Relaxed structures: Fm-3m LiI(110) on Ia-3 Lu2O3(110)

6 cells of LiI(110) on 2 of Lu2O3(110), with [1-1-1] along [001]; the film is strained by −1.0% and −1.0% in the plane and +0.7% along its normal. The learned potential PET-MAD placed the film on the substrate, for up to three pairs of terminations. DFT then relaxed up to 6 Å on each side of the interface, with the rest of the substrate held and the rest of the film rigid, and the same atoms of each slab alone.

The interface (54 I, 54 Li, 80 Lu and 120 O atoms), relaxed in r2SCAN+rVV10:
308
Lattice="5.9118 8.3605 0 -11.8235 8.3605 0 0 0 50.4" pbc="T T F"
O -3.636 7.742 7.043
O 5.231 7.742 7.043
O -6.857 9.109 7.042
O 2.011 9.109 7.042
Lu 1.667 4.94 7.115
O -5.064 4.956 7.12
O -8.02 13.316 7.12
Lu -1.288 13.3 7.115
O -0.438 5.33 7.21
O -3.394 13.69 7.21
Lu -1.708 7.018 7.328
Lu -7.609 11.172 7.307
Lu 1.258 11.172 7.307
Lu -4.664 15.379 7.328
O 1.951 2.932 7.384
O -2.59 3.157 7.435
O -1.005 11.293 7.384
O -5.546 11.518 7.435
Lu -4.771 9.493 7.487
Lu 4.097 9.493 7.487
Lu -4.627 6.384 8.621
Lu 4.241 6.384 8.621
O -9.61 8.266 8.652
O -0.742 8.266 8.652
O -6.918 6.172 8.782
O 1.949 6.173 8.782
O -0.464 2.188 8.937
Lu -1.437 4.136 8.872
O -3.42 10.548 8.937
Lu -4.393 12.496 8.872
Lu -7.423 8.334 8.956
Lu 1.444 8.334 8.956
O -2.495 6.112 9.05
O -5.451 14.472 9.05
O -5.255 8.445 9.313
O 3.612 8.445 9.313
Lu -10.188 10.306 9.253
Lu -1.321 10.306 9.253
O -7.92 10.463 9.297
O 0.948 10.463 9.297
O -4.913 5.439 10.635
Lu -1.287 7.152 10.614
O -7.869 13.799 10.635
Lu -4.243 15.513 10.614
O -2.499 3.146 10.663
O -5.455 11.506 10.663
Lu -1.303 1.327 10.826
O -0.446 5.077 10.756
Lu -7.19 5.506 10.847
Lu 1.678 5.506 10.847
Lu -4.259 9.687 10.826
O -3.402 13.438 10.756
O 1.973 3.367 10.915
O -0.983 11.727 10.915
O -8.06 7.6 10.998
O 0.807 7.6 10.998
O -11.003 9.106 11.012
O -2.136 9.106 11.012
Lu -4.619 3.291 11.063
Lu -7.575 11.652 11.063
O -5.079 8.356 12.337
O 3.788 8.356 12.337
Lu -1.674 4.319 12.417
O -2.252 6.504 12.422
Lu -4.63 12.679 12.417
O -5.208 14.865 12.422
O -8.164 10.13 12.572
O 0.703 10.13 12.572
Lu 1.478 2.09 12.657
O -0.704 2.41 12.742
Lu -4.434 6.27 12.657
Lu 4.434 6.27 12.657
Lu -1.478 10.451 12.657
O -3.659 10.771 12.742
O -6.615 6.037 12.892
O 2.252 6.037 12.892
Lu -7.194 8.222 12.897
Lu 1.674 8.222 12.897
O -3.788 4.185 12.976
O -6.744 12.545 12.976
Lu -1.282 0.906 14.227
Lu -4.238 9.267 14.227
O 2.123 3.41 14.303
O -0.832 4.946 14.311
O -0.832 11.77 14.303
O -3.788 13.306 14.311
O -10.852 9.18 14.388
O -1.985 9.18 14.388
Lu -1.674 7.038 14.467
O -8.419 7.459 14.546
O 0.449 7.459 14.546
Lu -7.586 11.219 14.467
Lu 1.282 11.219 14.467
Lu -4.63 15.399 14.467
O -3.927 7.134 14.623
O 4.941 7.134 14.623
O -6.361 9.409 14.631
O 2.507 9.409 14.631
Lu -7.586 5.364 14.707
Lu 1.282 5.364 14.707
O -0.971 2.046 16.042
Lu 1.282 2.229 16.037
O -3.659 4.094 15.957
O -3.927 10.406 16.042
Lu -1.674 10.589 16.037
O -6.615 12.454 15.957
O -6.361 6.411 16.192
O 2.507 6.411 16.192
Lu -1.478 4.18 16.277
Lu -7.39 8.361 16.277
Lu 1.478 8.361 16.277
Lu -4.434 12.541 16.277
O -8.419 10.31 16.362
O 0.449 10.31 16.362
Lu -4.238 6.132 16.517
O -1.985 6.315 16.512
Lu -7.194 14.492 16.517
O -4.941 14.675 16.512
O 0.704 4.267 16.597
O -2.252 12.627 16.597
Lu -4.238 2.997 17.847
Lu -7.194 11.357 17.847
O -8.419 7.312 17.923
O 0.449 7.312 17.923
O -10.852 9.587 17.931
O -1.985 9.587 17.931
O -6.361 9.262 18.008
O 2.507 9.262 18.008
Lu -1.282 1.322 18.087
Lu -7.194 5.503 18.087
Lu 1.674 5.503 18.087
Lu -4.238 9.683 18.087
O -2.123 3.414 18.243
O -3.927 7.541 18.166
O 4.941 7.541 18.166
O -5.079 11.775 18.243
O -5.079 4.951 18.251
Lu -10.542 7.454 18.327
Lu -1.674 7.454 18.327
O -8.035 13.311 18.251
O 0.827 4.184 19.562
Lu 1.278 8.504 19.647
O -2.137 12.544 19.58
Lu -7.607 8.499 19.652
O -8.169 10.677 19.656
O 0.696 10.691 19.652
O -2.247 5.96 19.826
O -5.203 14.304 19.843
Lu -4.441 6.27 19.883
O 2.268 6.613 19.944
Lu -10.341 10.438 19.887
Lu -1.48 10.459 19.873
Lu -7.376 14.634 19.89
O -6.613 6.596 19.958
O -0.706 1.868 20.129
Lu -1.259 4.044 20.096
O -3.651 10.207 20.137
Lu -4.232 12.393 20.131
O -9.724 8.344 20.215
O -0.838 8.372 20.233
Lu -7.176 5.13 21.481
Lu 1.716 5.131 21.453
O -6.727 9.141 21.533
O -4.948 5 21.597
O -3.807 7.554 21.566
O 5.061 7.594 21.589
O 2.097 9.167 21.55
O -7.9 13.377 21.598
Lu -1.694 7.046 21.731
Lu -7.577 11.25 21.715
Lu 1.289 11.252 21.694
O 1.962 2.973 21.828
O -2.473 3.294 21.806
O -5.414 11.603 21.832
Lu -4.646 15.359 21.815
O -0.438 5.225 21.856
O -0.976 11.3 21.853
O -3.406 13.521 21.926
Lu -1.662 1.211 21.985
Lu -4.605 9.517 21.979
O -6.836 6.362 23.128
O 2.03 6.4 23.092
O -9.559 8.345 23.101
Lu 4.195 6.499 23.238
Lu -4.671 6.442 23.251
O -0.787 8.321 23.288
Lu -1.396 4.22 23.37
Lu -7.359 8.408 23.411
Lu 1.505 8.388 23.449
Lu -4.421 12.52 23.444
O -0.433 2.239 23.524
O -2.534 6.004 23.527
O -3.376 10.492 23.495
O -5.615 14.209 23.51
Lu -10.05 10.264 23.621
O -7.968 10.511 23.646
Lu -1.235 10.334 23.659
O 0.938 10.584 23.712
O -5.218 8.417 23.808
O 3.602 8.552 23.77
Li -1.421 7.083 24.636
Li -1.123 1.054 24.873
Li -4.263 9.508 24.868
Li 1.409 11.011 25.389
I 0.152 5.023 25.828
I -2.245 12.552 25.816
I -4.272 5.116 26.265
I -6.066 10.848 26.317
I 3.842 7.066 26.51
I -10.243 9.084 26.496
I 0.194 9.031 26.675
Li -3.398 14.88 26.826
Li -7.129 13.063 27.22
Li 1.439 6.559 27.892
Li -6.21 4.573 28.355
I -3.288 8.364 28.397
I -1.633 2.582 28.484
Li -2.362 5.412 28.454
I -7.21 7.145 28.527
Li -4.299 11.017 28.547
Li 5.465 8.329 28.597
Li -8.254 9.787 28.58
I 2.625 4.037 28.779
I -5.073 13.916 28.772
Li 0.413 3.342 30.432
I -0.327 6.295 30.387
I -2.097 11.747 30.421
Li -5.126 7.708 30.47
Li -1.569 8.907 30.543
I -4.276 4.844 30.59
I 3.581 7.621 30.695
I -10.205 9.034 30.707
I -6.171 10.431 30.695
Li -3.141 14.68 30.696
Li 2.773 10.388 30.766
Li -7.296 13.226 30.768
I -1.292 2.752 32.765
I 2.649 4.146 32.765
Li -2.278 5.539 32.765
I -7.204 6.933 32.765
Li 1.663 6.933 32.765
I -3.263 8.326 32.765
Li 5.605 8.326 32.765
Li -8.19 9.72 32.765
I 0.678 9.72 32.765
Li -4.248 11.113 32.765
Li -0.307 12.506 32.765
I -5.234 13.9 32.765
Li 0.678 3.449 34.89
I -4.248 4.843 34.89
I -0.307 6.236 34.89
Li -5.234 7.629 34.89
I 3.634 7.629 34.89
I -10.16 9.023 34.89
Li -1.292 9.023 34.89
I -6.219 10.416 34.89
Li 2.649 10.416 34.89
I -2.278 11.81 34.89
Li -7.204 13.203 34.89
Li -3.263 14.597 34.89
I -1.292 2.752 37.015
I 2.649 4.146 37.015
Li -2.278 5.539 37.015
I -7.204 6.933 37.015
Li 1.663 6.933 37.015
I -3.263 8.326 37.015
Li 5.605 8.326 37.015
Li -8.19 9.72 37.015
I 0.678 9.72 37.015
Li -4.248 11.113 37.015
Li -0.307 12.506 37.015
I -5.234 13.9 37.015
Li 0.683 3.449 39.021
Li -5.229 7.629 39.021
Li -1.287 9.023 39.021
Li 2.654 10.416 39.021
Li -7.199 13.203 39.021
Li -3.258 14.596 39.021
I -4.249 4.843 39.114
I -0.308 6.236 39.114
I 3.633 7.63 39.114
I -10.161 9.023 39.114
I -6.22 10.416 39.114
I -2.279 11.81 39.114
I -1.29 2.754 41.167
I 2.651 4.147 41.167
I -7.201 6.934 41.167
I -3.26 8.328 41.167
I 0.681 9.721 41.167
I -5.231 13.901 41.167
Li -2.273 5.542 41.456
Li 1.669 6.935 41.456
Li 5.61 8.328 41.456
Li -8.184 9.722 41.456
Li -4.243 11.115 41.456
Li -0.302 12.509 41.456
Li 0.681 3.449 42.964
Li -5.231 7.629 42.964
Li -1.289 9.023 42.964
Li 2.652 10.416 42.964
Li -7.201 13.203 42.964
Li -3.26 14.596 42.964
I -4.245 4.842 43.401
I -0.304 6.235 43.401
I 3.638 7.629 43.401
I -10.156 9.022 43.401
I -6.215 10.415 43.401
I -2.274 11.809 43.401

The strained slab of Fm-3m LiI(110) alone (54 I and 54 Li atoms), relaxed in r2SCAN+rVV10:
108
Lattice="5.9118 8.3605 0 -11.8235 8.3605 0 0 0 30.24" pbc="T T F"
I -4.257 4.84 6.611
I -0.316 6.234 6.611
I 3.625 7.627 6.611
I -10.169 9.021 6.611
I -6.228 10.414 6.611
I -2.287 11.807 6.611
Li 0.667 3.453 7.043
Li -5.245 7.633 7.043
Li -1.303 9.026 7.043
Li 2.638 10.42 7.043
Li -7.215 13.207 7.043
Li -3.274 14.6 7.043
Li -2.288 5.546 8.559
Li 1.653 6.939 8.559
Li 5.594 8.332 8.559
Li -8.2 9.726 8.559
Li -4.259 11.119 8.559
Li -0.318 12.513 8.559
I -1.303 2.755 8.846
I 2.638 4.148 8.846
I -7.215 6.935 8.846
I -3.274 8.328 8.846
I 0.667 9.722 8.846
I -5.245 13.902 8.846
I -4.257 4.839 10.894
I -0.316 6.232 10.894
I 3.625 7.625 10.894
I -10.169 9.019 10.894
I -6.228 10.412 10.894
I -2.287 11.806 10.894
Li 0.669 3.451 10.982
Li -5.243 7.631 10.982
Li -1.302 9.025 10.982
Li 2.64 10.418 10.982
Li -7.214 13.205 10.982
Li -3.272 14.599 10.982
I -1.302 2.751 12.993
I 2.639 4.145 12.993
Li -2.287 5.538 12.993
I -7.214 6.931 12.993
Li 1.654 6.931 12.993
I -3.273 8.325 12.993
Li 5.595 8.325 12.993
Li -8.199 9.718 12.993
I 0.668 9.718 12.993
Li -4.258 11.112 12.993
Li -0.317 12.505 12.993
I -5.243 13.899 12.993
Li 0.669 3.448 15.119
I -4.258 4.841 15.119
I -0.317 6.235 15.119
Li -5.243 7.628 15.119
I 3.624 7.628 15.119
I -10.17 9.021 15.119
Li -1.302 9.021 15.119
I -6.229 10.415 15.119
Li 2.639 10.415 15.119
I -2.287 11.808 15.119
Li -7.214 13.202 15.119
Li -3.273 14.595 15.119
I -1.302 2.751 17.244
I 2.639 4.145 17.244
Li -2.287 5.538 17.244
I -7.214 6.931 17.244
Li 1.654 6.931 17.244
I -3.273 8.325 17.244
Li 5.595 8.325 17.244
Li -8.199 9.718 17.244
I 0.668 9.718 17.244
Li -4.258 11.112 17.244
Li -0.317 12.505 17.244
I -5.243 13.899 17.244
Li 0.673 3.448 19.249
Li -5.238 7.628 19.249
Li -1.297 9.021 19.249
Li 2.644 10.415 19.249
Li -7.209 13.202 19.249
Li -3.268 14.595 19.249
I -4.259 4.842 19.342
I -0.318 6.235 19.342
I 3.623 7.628 19.342
I -10.171 9.022 19.342
I -6.23 10.415 19.342
I -2.288 11.809 19.342
I -1.299 2.753 21.395
I 2.642 4.146 21.395
I -7.211 6.933 21.395
I -3.27 8.326 21.395
I 0.671 9.72 21.395
I -5.24 13.9 21.395
Li -2.282 5.54 21.685
Li 1.659 6.934 21.685
Li 5.6 8.327 21.685
Li -8.194 9.72 21.685
Li -4.253 11.114 21.685
Li -0.312 12.507 21.685
Li 0.671 3.448 23.192
Li -5.24 7.628 23.192
Li -1.299 9.021 23.192
Li 2.642 10.415 23.192
Li -7.211 13.201 23.192
Li -3.27 14.595 23.192
I -4.255 4.841 23.629
I -0.313 6.234 23.629
I 3.628 7.627 23.629
I -10.166 9.021 23.629
I -6.225 10.414 23.629
I -2.284 11.808 23.629

The interface (54 I, 54 Li, 80 Lu and 120 O atoms), relaxed in r2SCAN+rVV10:
308
Lattice="5.9118 8.3605 0 -11.8235 8.3605 0 0 0 50.4" pbc="T T F"
O 0.826 4.126 6.92
O -2.13 12.486 6.92
O -8.106 10.649 7.003
O 0.762 10.649 7.003
O -2.43 5.718 7.142
O -5.386 14.079 7.142
O -6.493 6.754 7.161
O 2.374 6.754 7.161
Lu -7.642 8.573 7.15
Lu 1.225 8.573 7.15
Lu 1.488 2.146 7.324
Lu -1.467 10.507 7.324
Lu -4.407 6.322 7.361
Lu 4.46 6.322 7.361
O -0.664 1.874 7.511
Lu -1.201 4.028 7.502
O -9.637 8.367 7.543
O -0.769 8.367 7.543
O -3.62 10.235 7.511
Lu -4.157 12.388 7.502
Lu -7.2 5.172 8.592
Lu 1.668 5.172 8.592
O -4.957 5.049 8.903
Lu -1.661 7.018 8.921
O -3.788 7.588 8.873
O 5.08 7.588 8.873
O -6.746 9.131 8.931
O 2.121 9.131 8.931
O -7.913 13.41 8.903
Lu -4.617 15.379 8.921
Lu -7.57 11.251 9.007
Lu 1.298 11.251 9.007
O 1.997 2.998 9.202
O -2.498 3.281 9.169
O -0.438 5.22 9.158
O -0.959 11.359 9.202
O -5.454 11.641 9.169
O -3.393 13.58 9.158
Lu -1.642 1.225 9.266
Lu -4.598 9.585 9.266
O -9.585 8.261 10.522
O -0.718 8.261 10.522
O -6.9 6.208 10.6
O 1.968 6.208 10.6
Lu -4.64 6.411 10.649
Lu 4.228 6.411 10.649
O -0.435 2.232 10.794
O -3.391 10.593 10.794
Lu -1.466 4.191 10.866
O -2.509 6.129 10.941
Lu -7.395 8.357 10.881
Lu 1.472 8.357 10.881
Lu -4.421 12.552 10.866
O -5.465 14.489 10.941
Lu -10.138 10.319 11.094
Lu -1.271 10.319 11.094
O -7.888 10.516 11.1
O 0.979 10.516 11.1
O -5.194 8.432 11.206
O 3.674 8.432 11.206
O -2.507 3.132 12.528
O -4.941 5.407 12.536
Lu -10.15 7.177 12.452
Lu -1.282 7.177 12.452
O -5.463 11.492 12.528
O -7.896 13.767 12.536
O -0.449 5.082 12.613
O -3.405 13.442 12.613
Lu -1.282 1.322 12.692
Lu -7.194 5.503 12.692
Lu 1.674 5.503 12.692
Lu -4.238 9.683 12.692
O 1.985 3.361 12.771
O -8.035 7.595 12.848
O 0.832 7.595 12.848
O -0.971 11.721 12.771
Lu -4.63 3.274 12.932
O -10.991 9.131 12.856
O -2.123 9.131 12.856
Lu -7.586 11.634 12.932
O -5.079 8.356 14.182
O 3.788 8.356 14.182
Lu -1.674 4.319 14.262
O -2.252 6.504 14.267
Lu -4.63 12.679 14.262
O -5.208 14.865 14.267
O -8.164 10.13 14.417
O 0.703 10.13 14.417
Lu 1.478 2.09 14.502
Lu -4.434 6.27 14.502
Lu 4.434 6.27 14.502
Lu -1.478 10.451 14.502
O -0.704 2.41 14.587
O -3.659 10.771 14.587
O -6.615 6.037 14.737
O 2.252 6.037 14.737
Lu -7.194 8.222 14.742
Lu 1.674 8.222 14.742
O -3.788 4.185 14.822
O -6.744 12.545 14.822
Lu -1.282 0.906 16.072
O 2.123 3.41 16.148
Lu -4.238 9.267 16.072
O -0.832 11.77 16.148
O -0.832 4.946 16.156
O -10.852 9.18 16.233
O -1.985 9.18 16.233
O -3.788 13.306 16.156
Lu -1.674 7.038 16.312
Lu -7.586 11.219 16.312
Lu 1.282 11.219 16.312
Lu -4.63 15.399 16.312
O -8.419 7.459 16.391
O 0.449 7.459 16.391
O -3.927 7.134 16.468
O 4.941 7.134 16.468
O -6.361 9.409 16.476
O 2.507 9.409 16.476
Lu -7.586 5.364 16.552
Lu 1.282 5.364 16.552
O -3.659 4.094 17.802
O -6.615 12.454 17.802
O -0.971 2.046 17.887
Lu 1.282 2.229 17.882
O -3.927 10.406 17.887
Lu -1.674 10.589 17.882
O -6.361 6.411 18.037
O 2.507 6.411 18.037
Lu -1.478 4.18 18.122
Lu -7.39 8.361 18.122
Lu 1.478 8.361 18.122
Lu -4.434 12.541 18.122
O -8.419 10.31 18.207
O 0.449 10.31 18.207
O 0.704 4.267 18.442
Lu -4.238 6.132 18.362
O -1.985 6.315 18.357
O -2.252 12.627 18.442
Lu -7.194 14.492 18.362
O -4.941 14.675 18.357
Lu -4.237 3.014 19.679
O 0.436 7.296 19.738
Lu -7.174 11.36 19.698
O -8.425 7.314 19.768
O 2.514 9.262 19.811
O -10.864 9.606 19.79
O -1.967 9.553 19.767
Lu -1.293 1.328 19.925
Lu -7.164 5.505 19.927
Lu 1.677 5.499 19.901
O -6.36 9.269 19.87
Lu -4.228 9.685 19.91
O -3.913 7.543 19.998
O 4.934 7.548 20.012
O -2.115 3.419 20.126
O -5.066 4.968 20.073
Lu -10.554 7.474 20.128
O -5.052 11.793 20.07
O -8.03 13.313 20.089
Lu -1.692 7.431 20.161
O 0.789 4.175 21.443
Lu 1.299 8.474 21.447
O -1.997 12.482 21.431
Lu -7.588 8.488 21.518
O 0.713 10.636 21.463
O -8.226 10.7 21.487
O -5.205 14.345 21.622
O -2.245 5.945 21.711
Lu -1.457 10.403 21.74
Lu 1.456 2.087 21.774
Lu 4.409 6.249 21.765
Lu -4.454 6.296 21.814
O -6.619 6.588 21.832
O 2.226 6.565 21.771
O -3.631 10.25 21.929
O -0.717 1.806 22.003
Lu -4.2 12.439 21.987
Lu -1.332 4.008 22.08
O -0.814 8.312 22.095
O -9.716 8.377 22.073
O -4.93 4.794 23.186
Lu 1.593 5.055 23.199
O 2.301 9.145 23.171
Lu -1.202 13.319 23.237
O -3.716 7.725 23.323
O -6.778 9.187 23.347
O -5.574 11.606 23.297
Lu 1.316 11.135 23.446
O -8.06 13.351 23.388
Lu -4.559 15.354 23.392
Lu -1.718 7.049 23.474
O 5.165 7.463 23.492
Lu -7.621 11.236 23.475
Lu -4.784 9.571 23.551
O -3.262 13.758 23.555
O 1.898 2.983 23.74
Lu 4.199 9.418 23.698
O -0.877 11.17 23.692
O -2.375 3.127 23.799
O -0.471 5.29 23.755
Li -7.388 14.49 24.68
Li -1.46 4.237 24.973
Li -1.398 10.607 25.32
Li 1.78 2.852 25.576
I 0.174 8.327 25.703
I -9.365 8.619 25.788
I -4.074 10.738 26.188
I -2.993 5.956 26.484
I 4.269 8.236 26.62
I -0.841 13.016 26.605
I -7.71 12.3 26.711
Li -8.038 6.867 27.225
Li -3.752 8.361 27.284
I 0.085 3.501 27.826
Li -0.738 6.86 27.954
Li -11.191 8.939 28.115
Li -4.78 5.104 28.625
Li -2.761 12.017 28.603
I 1.888 10.803 28.749
I -6.043 7.984 28.754
Li -6.897 10.68 28.757
I -4.23 14.611 28.814
Li 2.858 8.322 28.893
I -1.924 9.27 29.047
Li 1.381 4.088 30.324
I 1.074 6.877 30.391
I -8.977 10.06 30.628
Li -2.209 3.017 30.75
I -2.967 5.787 30.844
Li -8.079 7.179 30.768
I 4.901 8.617 30.801
Li 0.056 10.191 30.775
I -5.031 11.361 30.798
Li -3.925 8.559 30.922
I -1.054 12.849 30.853
Li -5.885 14.151 31.043
I -0.027 3.715 32.924
Li -4.954 5.108 32.924
Li -1.013 6.502 32.924
I -5.939 7.895 32.924
Li 2.929 7.895 32.924
Li -10.866 9.289 32.924
I -1.998 9.289 32.924
Li -6.924 10.682 32.924
I 1.943 10.682 32.924
Li -2.983 12.075 32.924
I -7.91 13.469 32.924
I -3.968 14.862 32.924
Li -1.998 3.018 35.049
Li 1.943 4.412 35.049
I -2.983 5.805 35.049
Li -7.91 7.199 35.049
I 0.958 7.199 35.049
Li -3.968 8.592 35.049
I 4.899 8.592 35.049
I -8.895 9.985 35.049
Li -0.027 9.985 35.049
I -4.954 11.379 35.049
I -1.013 12.772 35.049
Li -5.939 14.166 35.049
I -0.027 3.715 37.175
Li -4.954 5.108 37.175
Li -1.013 6.502 37.175
I -5.939 7.895 37.175
Li 2.929 7.895 37.175
Li -10.866 9.289 37.175
I -1.998 9.289 37.175
Li -6.924 10.682 37.175
I 1.943 10.682 37.175
Li -2.983 12.075 37.175
I -7.91 13.469 37.175
I -3.968 14.862 37.175
Li -1.993 3.018 39.18
Li 1.948 4.412 39.18
Li -7.905 7.198 39.18
Li -3.964 8.592 39.18
Li -0.022 9.985 39.18
Li -5.934 14.165 39.18
I -2.984 5.805 39.273
I 0.957 7.199 39.273
I 4.898 8.592 39.273
I -8.896 9.986 39.273
I -4.955 11.379 39.273
I -1.014 12.773 39.273
I -0.025 3.716 41.326
I -5.936 7.897 41.326
I -1.995 9.29 41.326
I 1.946 10.684 41.326
I -7.907 13.47 41.326
I -3.966 14.864 41.326
Li -4.949 5.111 41.616
Li -1.008 6.504 41.616
Li 2.934 7.897 41.616
Li -10.86 9.291 41.616
Li -6.919 10.684 41.616
Li -2.978 12.078 41.616
Li -1.995 3.018 43.123
Li 1.946 4.411 43.123
Li -7.907 7.198 43.123
Li -3.965 8.592 43.123
Li -0.024 9.985 43.123
Li -5.936 14.165 43.123
I -2.98 5.804 43.56
I 0.962 7.198 43.56
I 4.903 8.591 43.56
I -8.891 9.985 43.56
I -4.95 11.378 43.56
I -1.009 12.771 43.56
